Relaxed point defects in Ag2SnTeSe2 (Cmc21)

Each is one defect in a periodic cell, named by the atoms that it adds and removes. Nearby atoms may have rearranged, and its site needn't be the most stable one. Unless it was free, the lattice is the bulk crystal's, which may come from another functional.

Ag in place of one Te atom (Ag17Se16Sn8Te7, charge -1), relaxed in r2SCAN:
48
Lattice="0 7.617 -7.2794 0 7.617 7.2794 12.8821 0 0" pbc="T T T"
Se 2.149 8.909 -4.777
Se 10.731 8.903 -4.801
Te 6.438 8.95 -4.76
Se 4.29 5.087 -4.666
Se 8.576 5.087 -4.668
Te 0.002 5.213 -4.635
Sn 6.434 6.233 -4
Ag 2.281 6.541 -3.704
Ag 10.592 6.535 -3.731
Sn 12.874 9.78 -3.66
Ag 4.136 10.233 -3.687
Ag 8.746 10.209 -3.687
Te 0.013 2.505 -1.095
Te 6.443 6.318 -1.138
Se 10.801 6.392 -1.066
Te 6.452 13.976 -1.123
Se 4.262 2.559 -0.982
Se 8.605 2.595 -0.988
Se 2.082 6.396 -1.041
Ag 12.87 9.805 -0.954
Se 4.286 10.191 -1.02
Se 8.597 10.175 -1.021
Se 2.015 13.838 -0.995
Se 10.868 13.857 -0.996
Sn 6.444 1.451 -0.333
Sn 6.437 9.028 -0.339
Sn 12.88 5.19 -0.207
Sn 12.874 12.402 -0.218
Ag 2.224 1.061 -0.113
Ag 10.649 1.101 -0.14
Ag 4.164 5.062 -0.018
Ag 8.726 5.089 0.009
Ag 4.166 12.694 -0.042
Ag 8.74 12.668 -0.043
Ag 10.438 8.65 0.132
Ag 2.446 8.669 0.13
Te 6.441 8.937 2.514
Te 12.879 4.95 2.58
Se 4.265 5.119 2.637
Se 8.617 5.109 2.655
Se 2.132 8.919 2.694
Se 10.755 8.928 2.69
Sn 6.441 6.218 3.303
Sn 0.006 10.151 3.352
Ag 2.125 6.407 3.662
Ag 10.751 6.418 3.658
Ag 4.216 10.266 3.662
Ag 8.665 10.265 3.653

Ag in place of one Te atom (Ag17Se16Sn8Te7, charge -3), relaxed in r2SCAN:
48
Lattice="0 7.617 -7.2794 0 7.617 7.2794 12.8821 0 0" pbc="T T T"
Se 10.765 8.863 -4.853
Se 2.145 8.859 -4.816
Te 6.443 8.969 -4.722
Se 4.346 5.091 -4.64
Se 8.545 5.089 -4.647
Te 0.002 5.182 -4.65
Sn 6.448 6.269 -3.843
Ag 2.292 6.497 -3.719
Ag 10.586 6.511 -3.736
Sn 0.004 9.748 -3.688
Ag 8.816 10.19 -3.656
Ag 4.081 10.221 -3.634
Te 0.002 2.451 -1.103
Se 2.101 6.257 -1.053
Se 10.8 6.301 -1.055
Te 6.443 6.68 -1.07
Se 3.715 10.161 -1.056
Se 9.095 10.174 -1.072
Se 4.379 2.647 -0.986
Se 8.513 2.663 -0.97
Ag 0.076 9.953 -1.018
Te 6.433 13.826 -1.03
Se 2.035 13.989 -0.956
Se 10.849 13.962 -1.011
Sn 6.41 9.705 -0.478
Sn 6.448 1.36 -0.297
Sn 0.003 12.526 -0.288
Ag 10.551 1.192 -0.193
Sn 12.881 5.108 -0.224
Ag 2.334 1.226 -0.148
Ag 8.798 12.589 -0.062
Ag 4.318 5.192 -0.01
Ag 8.586 5.227 -0.007
Ag 4.076 12.567 -0.037
Ag 10.698 8.591 0.145
Ag 2.213 8.505 0.204
Te 6.464 8.859 2.417
Te 0.023 4.926 2.569
Se 4.306 5.092 2.632
Se 8.587 5.078 2.632
Se 10.745 8.908 2.72
Se 2.157 8.894 2.763
Sn 0.009 10.115 3.348
Sn 6.451 6.245 3.365
Ag 10.724 6.361 3.637
Ag 4.351 10.23 3.634
Ag 2.179 6.346 3.705
Ag 8.565 10.238 3.655

Ag in place of one Sn atom (Ag17Se16Sn7Te8, charge -3), relaxed in r2SCAN:
48
Lattice="0 7.617 -7.2794 0 7.617 7.2794 12.8821 0 0" pbc="T T T"
Te 6.433 8.915 -4.765
Se 4.324 5.029 -4.661
Te 12.876 5.174 -4.676
Se 10.646 8.868 -4.652
Se 8.57 5.034 -4.647
Se 2.231 8.852 -4.63
Sn 6.443 6.215 -3.988
Ag 12.88 9.949 -4.038
Ag 2.284 6.478 -3.689
Ag 10.589 6.507 -3.686
Ag 4.149 10.236 -3.663
Ag 8.705 10.194 -3.642
Te 0.007 10.161 -1.222
Te 0.001 2.544 -1.056
Te 6.443 6.329 -1.127
Te 6.428 13.926 -1.119
Se 4.29 2.536 -0.991
Se 8.597 2.539 -0.973
Se 2.15 6.357 -1.022
Se 10.741 6.351 -1.021
Se 4.257 10.116 -1.008
Se 8.625 10.122 -0.987
Se 10.765 13.94 -1.026
Se 2.094 13.958 -0.995
Sn 6.442 1.4 -0.32
Sn 6.441 9.054 -0.327
Sn 12.87 12.715 -0.265
Sn 0.007 5.279 -0.175
Ag 4.182 5.018 0.024
Ag 8.694 5.03 0.032
Ag 2.091 8.833 0.014
Ag 10.796 8.837 0.008
Ag 4.149 12.599 -0.038
Ag 8.702 12.612 -0.025
Ag 10.647 1.133 0.068
Ag 2.232 1.165 0.088
Te 0.014 5.03 2.546
Te 6.45 8.919 2.524
Se 4.263 5.101 2.671
Se 8.628 5.073 2.68
Se 2.144 8.93 2.667
Se 10.737 8.94 2.663
Sn 6.453 6.198 3.296
Sn 0.002 10.097 3.388
Ag 2.123 6.437 3.629
Ag 10.765 6.435 3.588
Ag 4.223 10.215 3.664
Ag 8.66 10.219 3.682

Ag in place of one Sn atom (Ag17Se16Sn7Te8, charge -1), relaxed in r2SCAN:
48
Lattice="0 7.617 -7.2794 0 7.617 7.2794 12.8821 0 0" pbc="T T T"
Te 6.416 8.909 -4.768
Te 12.872 5.189 -4.67
Se 10.575 8.862 -4.656
Se 4.269 5.095 -4.646
Se 8.611 5.093 -4.647
Se 2.258 8.914 -4.62
Ag 12.837 9.803 -4.213
Sn 6.441 6.216 -3.962
Ag 2.263 6.529 -3.629
Ag 10.607 6.514 -3.579
Ag 8.628 10.231 -3.627
Ag 4.215 10.284 -3.648
Te 0.015 10.2 -1.279
Te 6.453 6.332 -1.105
Te 6.436 13.924 -1.092
Te 0 2.518 -1.04
Se 4.279 2.528 -1.018
Se 8.598 2.535 -1.026
Se 2.153 6.371 -0.977
Se 4.255 10.116 -0.991
Se 8.64 10.124 -0.975
Se 2.119 13.97 -0.991
Se 10.765 13.956 -1.031
Se 10.743 6.354 -0.947
Sn 6.44 1.41 -0.337
Sn 6.446 9.053 -0.317
Sn 12.88 12.741 -0.271
Sn 0.018 5.247 -0.182
Ag 4.203 4.99 0.012
Ag 8.676 4.982 0.027
Ag 2.059 8.86 -0.003
Ag 10.84 8.871 -0.017
Ag 4.153 12.577 -0.03
Ag 8.718 12.599 -0.032
Ag 2.242 1.132 0.097
Ag 10.608 1.11 0.062
Te 6.442 8.908 2.537
Te 0.038 4.912 2.585
Se 10.761 8.901 2.642
Se 4.267 5.123 2.668
Se 8.641 5.083 2.679
Se 2.119 8.907 2.653
Sn 6.459 6.196 3.337
Sn 12.878 10.085 3.403
Ag 2.114 6.444 3.62
Ag 10.799 6.425 3.576
Ag 4.199 10.24 3.617
Ag 8.676 10.237 3.607

Ag in place of one Sn atom (Ag17Se16Sn7Te8, charge -2, atomic moments summing to 0.7 μB), loosely relaxed in r2SCAN:
48
Lattice="0 7.617 -7.2794 0 7.617 7.2794 12.8821 0 0" pbc="T T T"
Te 6.417 8.91 -4.768
Te 12.872 5.189 -4.683
Se 10.564 8.863 -4.651
Se 4.288 5.071 -4.647
Se 8.599 5.074 -4.646
Se 2.275 8.89 -4.619
Ag 12.846 9.793 -4.205
Sn 6.444 6.214 -3.973
Ag 2.263 6.505 -3.635
Ag 10.61 6.509 -3.596
Ag 8.636 10.236 -3.618
Ag 4.201 10.288 -3.642
Te 0.014 10.193 -1.292
Te 0.001 2.531 -1.054
Te 6.453 6.335 -1.114
Te 6.434 13.924 -1.104
Se 4.283 2.533 -1.007
Se 8.595 2.538 -1.012
Se 2.15 6.367 -0.981
Se 10.745 6.355 -0.959
Se 4.252 10.113 -0.989
Se 8.64 10.121 -0.968
Se 2.11 13.966 -0.992
Se 10.769 13.954 -1.03
Sn 6.441 1.408 -0.331
Sn 6.445 9.057 -0.321
Sn 12.877 12.727 -0.279
Sn 0.015 5.252 -0.175
Ag 4.2 5.002 0.016
Ag 8.682 4.994 0.032
Ag 2.048 8.861 0.008
Ag 10.851 8.87 -0.003
Ag 4.154 12.583 -0.03
Ag 8.714 12.608 -0.03
Ag 2.239 1.144 0.096
Ag 10.622 1.124 0.064
Te 6.442 8.917 2.531
Te 0.033 4.919 2.561
Se 4.265 5.13 2.67
Se 8.636 5.092 2.682
Se 2.12 8.913 2.662
Se 10.76 8.912 2.654
Sn 6.457 6.207 3.318
Sn 12.881 10.1 3.393
Ag 2.097 6.433 3.626
Ag 10.81 6.417 3.58
Ag 4.2 10.229 3.634
Ag 8.674 10.229 3.624

Sn in place of one Te atom (Ag16Se16Sn9Te7, charge -2), relaxed in r2SCAN:
48
Lattice="0 7.617 -7.2794 0 7.617 7.2794 12.8821 0 0" pbc="T T T"
Te 0.006 5.117 -4.796
Se 4.323 5.115 -4.658
Se 2.132 8.894 -4.718
Se 10.784 8.903 -4.74
Te 6.449 8.952 -4.716
Se 8.575 5.11 -4.648
Sn 6.449 6.244 -3.868
Sn 0.016 9.966 -3.769
Ag 2.231 6.463 -3.703
Ag 10.658 6.482 -3.717
Ag 4.142 10.215 -3.59
Ag 8.77 10.185 -3.583
Te 0.018 2.501 -1.119
Se 10.709 6.229 -1.055
Te 6.446 6.569 -1.082
Te 6.433 13.854 -1.088
Se 4.369 2.578 -1.02
Se 8.529 2.589 -0.996
Se 2.172 6.255 -1.043
Se 3.809 10.157 -0.995
Se 9.112 10.18 -0.991
Se 2.091 14.05 -0.971
Se 10.784 14.039 -0.973
Sn 12.876 9.876 -0.92
Sn 6.457 9.515 -0.594
Sn 12.881 12.683 -0.44
Sn 6.449 1.349 -0.288
Sn 0.005 5.176 -0.303
Ag 2.287 1.276 -0.054
Ag 10.624 1.27 -0.08
Ag 4.107 12.593 -0.051
Ag 4.329 5.054 -0.009
Ag 8.552 5.069 0.03
Ag 8.742 12.611 -0.041
Ag 2.137 8.583 0.177
Ag 10.742 8.557 0.163
Te 6.465 8.892 2.366
Te 12.88 5.052 2.518
Se 4.312 5.073 2.633
Se 8.573 5.057 2.664
Se 2.18 8.876 2.778
Se 10.715 8.886 2.765
Sn 6.444 6.265 3.313
Sn 0.008 10.062 3.325
Ag 4.339 10.253 3.592
Ag 8.561 10.258 3.626
Ag 2.209 6.343 3.682
Ag 10.67 6.361 3.684

Sn in place of one Te atom (Ag16Se16Sn9Te7, charge -1, atomic moments summing to 0.6 μB), loosely relaxed in r2SCAN:
48
Lattice="0 7.617 -7.2794 0 7.617 7.2794 12.8821 0 0" pbc="T T T"
Te 0.032 5.148 -4.774
Te 6.455 8.966 -4.766
Se 8.607 5.137 -4.704
Se 4.277 5.15 -4.678
Se 2.141 8.964 -4.696
Se 10.776 8.955 -4.716
Sn 6.45 6.255 -4.016
Ag 10.675 6.521 -3.741
Ag 2.219 6.557 -3.674
Sn 0.012 10.021 -3.739
Ag 4.174 10.235 -3.607
Ag 8.738 10.215 -3.625
Te 6.439 6.345 -1.154
Te 0.012 2.511 -1.099
Se 10.752 6.275 -1.087
Te 6.43 13.93 -1.114
Se 4.299 2.525 -1.026
Se 8.573 2.607 -1.011
Se 2.209 6.274 -1.03
Se 8.699 10.073 -0.975
Se 4.226 10.152 -0.959
Se 2.051 13.961 -0.985
Se 10.723 13.996 -0.972
Sn 12.875 9.826 -0.889
Sn 6.447 9.091 -0.365
Sn 12.814 12.629 -0.398
Sn 6.456 1.409 -0.334
Sn 0.032 5.2 -0.29
Ag 10.623 1.224 -0.053
Ag 8.693 12.558 -0.094
Ag 4.128 12.667 -0.051
Ag 2.233 1.176 -0.036
Ag 4.291 4.963 0.01
Ag 8.637 5.069 0.027
Ag 2.251 8.668 0.098
Ag 10.663 8.581 0.157
Te 0.005 5.099 2.527
Te 6.457 8.929 2.51
Se 4.297 5.093 2.645
Se 8.612 5.091 2.661
Se 2.177 8.898 2.73
Se 10.733 8.93 2.742
Sn 6.452 6.224 3.32
Sn 0.027 10.102 3.344
Ag 4.254 10.316 3.605
Ag 8.637 10.321 3.62
Ag 2.211 6.394 3.684
Ag 10.696 6.406 3.679

Sn in place of one Ag atom (Ag15Se16Sn9Te8, charge +3), loosely relaxed in r2SCAN:
48
Lattice="0 7.617 -7.2794 0 7.617 7.2794 12.8821 0 0" pbc="T T T"
Te 12.826 5.12 -4.718
Se 2.152 8.908 -4.698
Te 6.474 8.894 -4.707
Se 10.696 8.894 -4.653
Se 4.296 5.084 -4.624
Se 8.621 5.083 -4.619
Sn 12.776 10.121 -3.993
Sn 6.465 6.182 -3.92
Ag 2.214 6.369 -3.677
Ag 4.287 10.257 -3.652
Ag 10.604 6.478 -3.598
Ag 8.673 10.247 -3.59
Te 12.792 2.51 -1.106
Te 6.463 6.283 -1.081
Se 2.194 6.366 -1.053
Te 0.044 10.138 -1.148
Te 6.463 13.875 -1.131
Se 4.271 2.507 -0.977
Se 8.531 2.582 -1
Se 10.742 6.323 -0.982
Se 4.26 10.129 -1.034
Se 8.593 10.127 -0.975
Se 10.682 13.953 -1.018
Se 2.205 13.982 -0.929
Sn 0.048 5.32 -0.266
Sn 6.426 9.003 -0.311
Sn 12.778 12.812 -0.257
Sn 6.522 1.272 -0.233
Ag 10.524 1.148 -0.001
Sn 2.21 1.209 -0.045
Ag 4.216 5.053 0.024
Ag 2.239 8.791 0.012
Ag 10.652 8.795 -0.006
Ag 4.316 12.53 0.042
Ag 8.66 12.569 0.039
Ag 8.692 5.021 0.056
Te 6.462 8.922 2.539
Te 0.019 5.199 2.571
Se 2.207 8.881 2.641
Se 10.719 8.897 2.641
Se 4.268 5.086 2.65
Se 8.595 5.059 2.669
Sn 0.026 9.983 3.209
Sn 6.446 6.216 3.292
Ag 10.604 6.457 3.633
Ag 4.231 10.254 3.592
Ag 8.672 10.258 3.641
Ag 2.283 6.468 3.662

Sn in place of one Ag atom (Ag15Se16Sn9Te8, charge +1), loosely relaxed in r2SCAN:
48
Lattice="0 7.617 -7.2794 0 7.617 7.2794 12.8821 0 0" pbc="T T T"
Te 6.403 8.945 -4.779
Te 12.831 5.086 -4.718
Se 4.236 5.165 -4.657
Se 8.554 5.09 -4.624
Se 10.671 8.883 -4.633
Se 2.059 8.973 -4.546
Sn 6.415 6.244 -3.956
Sn 12.749 10.078 -3.884
Ag 2.158 6.461 -3.672
Ag 10.602 6.438 -3.63
Ag 8.618 10.227 -3.613
Ag 4.216 10.251 -3.616
Se 4.619 2.843 -1.162
Te 0.14 2.431 -1.056
Te 6.447 6.34 -1.111
Te 12.768 9.991 -1.051
Se 2.028 13.656 -1.1
Te 6.406 14 -1.124
Se 2.119 6.34 -1.029
Se 10.741 6.278 -1.002
Se 8.616 10.138 -0.983
Se 4.295 10.181 -0.993
Se 10.639 13.893 -0.984
Se 8.78 2.552 -0.947
Sn 6.605 1.464 -0.34
Sn 0.007 5.188 -0.274
Sn 6.449 9.031 -0.334
Sn 12.72 12.679 -0.271
Ag 2.239 8.807 -0.062
Sn 2.67 1.015 -0.029
Ag 10.775 1.079 0.028
Ag 8.655 5.017 0.021
Ag 4.243 12.639 0.014
Ag 8.554 12.578 0.035
Ag 4.187 5.195 0.093
Ag 10.551 8.698 0.097
Te 6.504 8.934 2.509
Te 12.827 5.143 2.56
Se 2.199 8.908 2.602
Se 4.261 5.101 2.683
Se 8.559 5.063 2.653
Se 10.723 8.891 2.719
Sn 6.43 6.238 3.307
Sn 0.034 9.986 3.32
Ag 4.26 10.288 3.493
Ag 2.197 6.485 3.579
Ag 10.583 6.42 3.666
Ag 8.681 10.282 3.713

Sn in place of one Ag atom (Ag15Se16Sn9Te8, charge +2, atomic moments summing to 0.7 μB), relaxed in r2SCAN:
48
Lattice="0 7.617 -7.2794 0 7.617 7.2794 12.8821 0 0" pbc="T T T"
Te 12.83 5.118 -4.734
Te 6.458 8.909 -4.734
Se 4.289 5.1 -4.633
Se 8.608 5.082 -4.615
Se 2.136 8.917 -4.57
Se 10.702 8.898 -4.642
Sn 12.795 10.096 -3.951
Sn 6.456 6.202 -3.936
Ag 2.204 6.372 -3.665
Ag 10.611 6.472 -3.608
Ag 8.661 10.24 -3.6
Ag 4.28 10.259 -3.634
Te 12.738 2.554 -1.136
Te 6.471 6.293 -1.095
Te 12.878 10.089 -1.109
Te 6.452 13.915 -1.122
Se 4.396 2.608 -1.038
Se 8.602 2.566 -0.987
Se 2.173 6.345 -1.034
Se 10.727 6.353 -0.987
Se 4.276 10.125 -1.011
Se 8.583 10.154 -0.983
Se 2.169 13.825 -0.997
Se 10.691 13.932 -1.019
Sn 6.532 1.337 -0.274
Sn 0.012 5.295 -0.284
Sn 6.439 9.003 -0.317
Sn 12.788 12.772 -0.275
Sn 2.278 1.173 -0.051
Ag 10.566 1.109 0.02
Ag 8.699 5.014 0.049
Ag 4.222 5.085 0.043
Ag 2.237 8.784 0.004
Ag 10.617 8.808 0.011
Ag 4.312 12.538 0.036
Ag 8.646 12.59 0.044
Te 6.472 8.921 2.53
Te 0.005 5.17 2.558
Se 2.184 8.898 2.644
Se 10.712 8.895 2.645
Se 4.277 5.09 2.659
Se 8.592 5.062 2.665
Sn 0.004 10.003 3.246
Sn 6.449 6.22 3.305
Ag 10.615 6.446 3.63
Ag 2.261 6.467 3.637
Ag 4.239 10.255 3.569
Ag 8.676 10.254 3.658
